Relaxed structures: MoTeS on PtSTe

In the stack, the two sheets are strained by up to about 3% to share a cell.

The stack (Mo4Pt3S7Te7), relaxed in r2SCAN+rVV10:
21
Lattice="6.6071 0 0 -3.3035 5.7219 0 0 0 23.5201" pbc="T T F"
S -1.098 1.907 7.029
S 2.2 3.817 7.029
S -1.103 5.72 7.03
Pt 3.304 1.907 8.206
Pt -0.001 3.815 8.215
Pt 3.303 5.721 8.217
Te 4.398 0.007 9.62
Te 1.111 1.906 9.614
Te 4.401 3.808 9.622
S 3.613 2.076 13.135
S -1.337 4.942 13.14
S 1.967 4.934 13.144
S 0.303 2.08 13.151
Mo 0.311 0.17 14.629
Mo 3.616 0.17 14.628
Mo -1.345 3.033 14.629
Mo 1.962 3.029 14.629
Te 0.31 2.077 16.542
Te 3.613 2.077 16.541
Te -1.341 4.939 16.541
Te 1.962 4.938 16.541
